Relaxed crystal structures

Ni2·H2O (Pma2), relaxed in r2SCAN+rVV10:
{"group": "Pma2", "cell": {"a": 3.966, "b": 16.869, "c": 2.577}, "sites": [["Ni", "2c", 0.25, 0.0429, 0], ["Ni", "2c", 0.25, 0.1659, 0.4986], ["Ni", "2c", 0.25, 0.799, 0.9974], ["Ni", "2c", 0.25, 0.9201, 0.5018], ["O", "2c", 0.25, 0.4324, 0.5869], ["O", "2c", 0.25, 0.6671, 0.0944], ["H", "4d", 0.0591, 0.6706, 0.3294], ["H", "4d", 0.0619, 0.4327, 0.8244]]}

Ni2H(OH) (P-3m1), relaxed in r2SCAN+rVV10:
{"group": "P-3m1", "cell": {"a": 2.867, "c": 10.659}, "sites": [["Ni", "2d", "1/3", "2/3", 0.0958], ["Ni", "2c", 0, 0, 0.2754], ["H", "2d", "2/3", "1/3", 0.0722], ["O", "2d", "2/3", "1/3", 0.3778], ["H", "2d", "2/3", "1/3", 0.4683]]}

Ni2·H2O (Cmm2), relaxed in r2SCAN+rVV10:
{"group": "Cmm2", "cell": {"a": 4.875, "b": 4.864, "c": 54.479}, "sites": [["Ni", "4c", 0.25, 0.25, 0], ["Ni", "2a", 0, 0, 0.031], ["Ni", "2b", 0, 0.5, 0.0311], ["Ni", "4c", 0.25, 0.25, 0.0633], ["Ni", "2a", 0, 0, 0.0954], ["Ni", "2b", 0, 0.5, 0.0953], ["Ni", "4c", 0.25, 0.25, 0.1274], ["Ni", "2a", 0, 0, 0.1594], ["Ni", "2b", 0, 0.5, 0.1594], ["Ni", "4c", 0.25, 0.25, 0.1914], ["Ni", "2a", 0, 0, 0.2234], ["Ni", "2b", 0, 0.5, 0.2234], ["Ni", "4c", 0.25, 0.25, 0.2555], ["Ni", "2a", 0, 0, 0.2875], ["Ni", "2b", 0, 0.5, 0.2875], ["Ni", "4c", 0.25, 0.25, 0.3195], ["Ni", "2a", 0, 0, 0.3516], ["Ni", "2b", 0, 0.5, 0.3515], ["Ni", "4c", 0.25, 0.25, 0.3836], ["Ni", "2a", 0, 0, 0.4155], ["Ni", "2b", 0, 0.5, 0.4157], ["Ni", "4c", 0.25, 0.25, 0.4479], ["Ni", "2a", 0, 0, 0.4814], ["Ni", "2b", 0, 0.5, 0.4776], ["O", "2a", 0, 0, 0.5173], ["H", "4e", 0, 0.1666, 0.5274], ["O", "2b", 0, 0.5, 0.5446], ["H", "4d", 0.3404, 0, 0.5555], ["O", "2a", 0, 0, 0.5735], ["H", "4e", 0, 0.16, 0.5844], ["O", "2b", 0, 0.5, 0.6023], ["H", "4d", 0.3404, 0, 0.6132], ["O", "2a", 0, 0, 0.6311], ["H", "4e", 0, 0.16, 0.642], ["O", "2b", 0, 0.5, 0.6599], ["H", "4d", 0.3404, 0, 0.6707], ["O", "2a", 0, 0, 0.6887], ["H", "4e", 0, 0.16, 0.6996], ["O", "2b", 0, 0.5, 0.7174], ["H", "4d", 0.3404, 0, 0.7283], ["O", "2a", 0, 0, 0.7462], ["H", "4e", 0, 0.16, 0.7571], ["O", "2b", 0, 0.5, 0.775], ["H", "4d", 0.3404, 0, 0.7859], ["O", "2a", 0, 0, 0.8038], ["H", "4e", 0, 0.16, 0.8147], ["O", "2b", 0, 0.5, 0.8326], ["H", "4d", 0.3404, 0, 0.8435], ["O", "2a", 0, 0, 0.8614], ["H", "4e", 0, 0.16, 0.8723], ["O", "2b", 0, 0.5, 0.8902], ["H", "4d", 0.3404, 0, 0.9011], ["O", "2a", 0, 0, 0.9191], ["H", "4e", 0, 0.1605, 0.9299], ["O", "2b", 0, 0.5, 0.9475], ["H", "4d", 0.3476, 0, 0.9595]]}

Ni2H(OH) (P1), relaxed in r2SCAN+rVV10:
{"group": "P1", "cell": {"a": 4.255, "b": 4.257, "c": 47.084, "alpha": 90.22, "beta": 88.72, "gamma": 120.03}, "sites": [["Ni", "1a", 0, 0, 0], ["Ni", "1a", 0.333, 0.667, 0], ["Ni", "1a", 0.6671, 0.334, 0], ["Ni", "1a", 0.3216, -0.0039, 0.0428], ["Ni", "1a", 0.6525, 0.6616, 0.0428], ["Ni", "1a", 0.9871, 0.3272, 0.0428], ["Ni", "1a", 0.641, -0.01, 0.0851], ["Ni", "1a", 0.9741, 0.6566, 0.0856], ["Ni", "1a", 0.3076, 0.3233, 0.0851], ["Ni", "1a", 0.9615, -0.0149, 0.1276], ["Ni", "1a", 0.2952, 0.6516, 0.1277], ["Ni", "1a", 0.6277, 0.3179, 0.1277], ["Ni", "1a", 0.2817, -0.0202, 0.1701], ["Ni", "1a", 0.6156, 0.6467, 0.1701], ["Ni", "1a", 0.9486, 0.3131, 0.1701], ["Ni", "1a", 0.6024, -0.0254, 0.2126], ["Ni", "1a", 0.9358, 0.6417, 0.2126], ["Ni", "1a", 0.2693, 0.308, 0.2125], ["Ni", "1a", 0.923, -0.0306, 0.2551], ["Ni", "1a", 0.2562, 0.6359, 0.255], ["Ni", "1a", 0.5899, 0.3027, 0.255], ["Ni", "1a", 0.244, -0.0357, 0.2974], ["Ni", "1a", 0.5765, 0.6306, 0.2974], ["Ni", "1a", 0.9102, 0.2982, 0.2975], ["Ni", "1a", 0.568, -0.039, 0.3397], ["Ni", "1a", 0.8974, 0.6299, 0.34], ["Ni", "1a", 0.2271, 0.2902, 0.3397], ["Ni", "1a", 0.8813, -0.0394, 0.3881], ["Ni", "1a", 0.217, 0.6198, 0.381], ["Ni", "1a", 0.5519, 0.2883, 0.3811], ["H", "1a", 0.2552, -0.0532, 0.4004], ["H", "1a", 0.4988, 0.5659, 0.4009], ["O", "1a", 0.8653, 0.0556, 0.4329], ["H", "1a", 0.9899, 0.3108, 0.4396], ["H", "1a", 0.612, 0.9387, 0.4407], ["O", "1a", 0.1957, 0.7194, 0.4543], ["H", "1a", 0.0697, 0.8461, 0.4476], ["H", "1a", 0.1798, 0.7142, 0.4755], ["O", "1a", 0.1664, 0.6993, 0.5107], ["H", "1a", 0.2859, 0.9476, 0.5187], ["H", "1a", 0.9142, 0.5757, 0.5186], ["O", "1a", 0.4937, 0.3628, 0.5317], ["H", "1a", 0.3689, 0.4904, 0.5246], ["H", "1a", 0.4824, 0.3668, 0.5527], ["O", "1a", 0.4737, 0.3625, 0.5881], ["H", "1a", 0.5936, 0.611, 0.5961], ["H", "1a", 0.2218, 0.2393, 0.5961], ["O", "1a", 0.8011, 0.0262, 0.6091], ["H", "1a", 0.6764, 0.1539, 0.6021], ["H", "1a", 0.7894, 0.0293, 0.6302], ["O", "1a", 0.7802, 0.024, 0.6656], ["H", "1a", 0.9, 0.2725, 0.6736], ["H", "1a", 0.5283, 0.9008, 0.6736], ["O", "1a", 0.1076, 0.6877, 0.6866], ["H", "1a", 0.9828, 0.8154, 0.6796], ["H", "1a", 0.0959, 0.6909, 0.7077], ["O", "1a", 0.0866, 0.6856, 0.7431], ["H", "1a", 0.2064, 0.9341, 0.7511], ["H", "1a", 0.8347, 0.5625, 0.7511], ["O", "1a", 0.414, 0.3494, 0.7641], ["H", "1a", 0.2893, 0.4771, 0.7571], ["H", "1a", 0.4024, 0.3525, 0.7852], ["O", "1a", 0.3934, 0.3474, 0.8206], ["H", "1a", 0.5132, 0.5959, 0.8286], ["H", "1a", 0.1415, 0.2242, 0.8286], ["O", "1a", 0.7208, 0.0111, 0.8416], ["H", "1a", 0.5961, 0.1388, 0.8346], ["H", "1a", 0.7088, 0.0144, 0.8627], ["O", "1a", 0.6988, 0.0098, 0.898], ["H", "1a", 0.8182, 0.2589, 0.9059], ["H", "1a", 0.4463, 0.8871, 0.9059], ["O", "1a", 0.0257, 0.6743, 0.9186], ["H", "1a", 0.8999, 0.8028, 0.9119], ["H", "1a", 0.0164, 0.6752, 0.9396], ["O", "1a", 0.0076, 0.6699, 0.9747]]}

Ni2H(OH) (Cmm2), relaxed in r2SCAN+rVV10:
{"group": "Cmm2", "cell": {"a": 4.886, "b": 4.872, "c": 53.146}, "sites": [["Ni", "4c", 0.25, 0.25, 0], ["Ni", "2a", 0, 0, 0.0337], ["Ni", "2b", 0, 0.5, 0.0332], ["Ni", "4c", 0.25, 0.25, 0.0662], ["Ni", "2a", 0, 0, 0.0988], ["Ni", "2b", 0, 0.5, 0.0991], ["Ni", "4c", 0.25, 0.25, 0.1318], ["Ni", "2a", 0, 0, 0.1646], ["Ni", "2b", 0, 0.5, 0.1645], ["Ni", "4c", 0.25, 0.25, 0.1974], ["Ni", "2a", 0, 0, 0.2301], ["Ni", "2b", 0, 0.5, 0.2301], ["Ni", "4c", 0.25, 0.25, 0.2629], ["Ni", "2a", 0, 0, 0.2957], ["Ni", "2b", 0, 0.5, 0.2957], ["Ni", "4c", 0.25, 0.25, 0.3285], ["Ni", "2a", 0, 0, 0.3614], ["Ni", "2b", 0, 0.5, 0.3611], ["Ni", "4c", 0.25, 0.25, 0.3941], ["Ni", "2a", 0, 0, 0.4268], ["Ni", "2b", 0, 0.5, 0.4269], ["Ni", "4c", 0.25, 0.25, 0.4595], ["Ni", "2a", 0, 0, 0.4979], ["Ni", "2b", 0, 0.5, 0.4912], ["H", "4c", 0.25, 0.25, 0.4983], ["O", "2a", 0, 0, 0.5355], ["H", "4e", 0, 0.1663, 0.5459], ["O", "2b", 0, 0.5, 0.5634], ["H", "4d", 0.3408, 0, 0.5745], ["O", "2a", 0, 0, 0.5929], ["H", "4e", 0, 0.1597, 0.604], ["O", "2b", 0, 0.5, 0.6222], ["H", "4d", 0.3407, 0, 0.6334], ["O", "2a", 0, 0, 0.6517], ["H", "4e", 0, 0.1597, 0.6628], ["O", "2b", 0, 0.5, 0.6811], ["H", "4d", 0.3407, 0, 0.6922], ["O", "2a", 0, 0, 0.7105], ["H", "4e", 0, 0.1597, 0.7216], ["O", "2b", 0, 0.5, 0.7399], ["H", "4d", 0.3407, 0, 0.751], ["O", "2a", 0, 0, 0.7693], ["H", "4e", 0, 0.1597, 0.7805], ["O", "2b", 0, 0.5, 0.7987], ["H", "4d", 0.3407, 0, 0.8099], ["O", "2a", 0, 0, 0.8281], ["H", "4e", 0, 0.1597, 0.8393], ["O", "2b", 0, 0.5, 0.8575], ["H", "4d", 0.3407, 0, 0.8687], ["O", "2a", 0, 0, 0.8869], ["H", "4e", 0, 0.1596, 0.8981], ["O", "2b", 0, 0.5, 0.9164], ["H", "4d", 0.3405, 0, 0.9276], ["O", "2a", 0, 0, 0.945], ["H", "4e", 0, 0.1585, 0.9563], ["O", "2b", 0, 0.5, 0.9793]]}

Ni2·H2O (Pc), relaxed in r2SCAN+rVV10:
{"group": "Pc", "cell": {"a": 39.349, "b": 3.442, "c": 4.885, "beta": 92.39}, "sites": [["Ni", "2a", 0, 0.0001, 0], ["Ni", "2a", 0.0279, 0.4979, 0.2594], ["Ni", "2a", 0.5619, 0.0153, 0.3521], ["Ni", "2a", 0.592, 0.4994, 0.1132], ["Ni", "2a", 0.6231, 0.0016, 0.3736], ["Ni", "2a", 0.6549, 0.4999, 0.6341], ["Ni", "2a", 0.6861, 0.0001, 0.8947], ["Ni", "2a", 0.7174, 0.5, 0.1554], ["Ni", "2a", 0.7488, 0.0003, 0.4158], ["Ni", "2a", 0.78, 0.5, 0.1762], ["Ni", "2a", 0.8114, 0, 0.4368], ["Ni", "2a", 0.8426, 0.5, 0.1973], ["Ni", "2a", 0.874, 0.0001, 0.9578], ["Ni", "2a", 0.9054, 0.5, 0.2183], ["Ni", "2a", 0.9365, 0, 0.4787], ["Ni", "2a", 0.9679, 0.4999, 0.7391], ["O", "2a", 0.0975, 0.3012, 0.8257], ["O", "2a", 0.1602, 0.2439, 0.2958], ["O", "2a", 0.2188, 0.2541, 0.8598], ["O", "2a", 0.2772, 0.2499, 0.4063], ["O", "2a", 0.3355, 0.2517, 0.9007], ["O", "2a", 0.3938, 0.2502, 0.4446], ["O", "2a", 0.4524, 0.262, 0.9182], ["O", "2a", 0.5095, 0.1661, 0.3164], ["H", "2a", 0.0779, 0.13, 0.7889], ["H", "2a", 0.0925, 0.4255, 0.0003], ["H", "2a", 0.1392, 0.3925, 0.2827], ["H", "2a", 0.1577, 0.0765, 0.4554], ["H", "2a", 0.1982, 0.4135, 0.8531], ["H", "2a", 0.2173, 0.0941, 0.0238], ["H", "2a", 0.2567, 0.4111, 0.3915], ["H", "2a", 0.276, 0.082, 0.2451], ["H", "2a", 0.3151, 0.4147, 0.9023], ["H", "2a", 0.3342, 0.0833, 0.0608], ["H", "2a", 0.3735, 0.4162, 0.4309], ["H", "2a", 0.3922, 0.085, 0.2821], ["H", "2a", 0.4322, 0.4286, 0.9164], ["H", "2a", 0.4497, 0.1023, 0.754], ["H", "2a", 0.497, 0.4049, 0.3492], ["H", "2a", 0.5024, 0.0845, 0.1304]]}
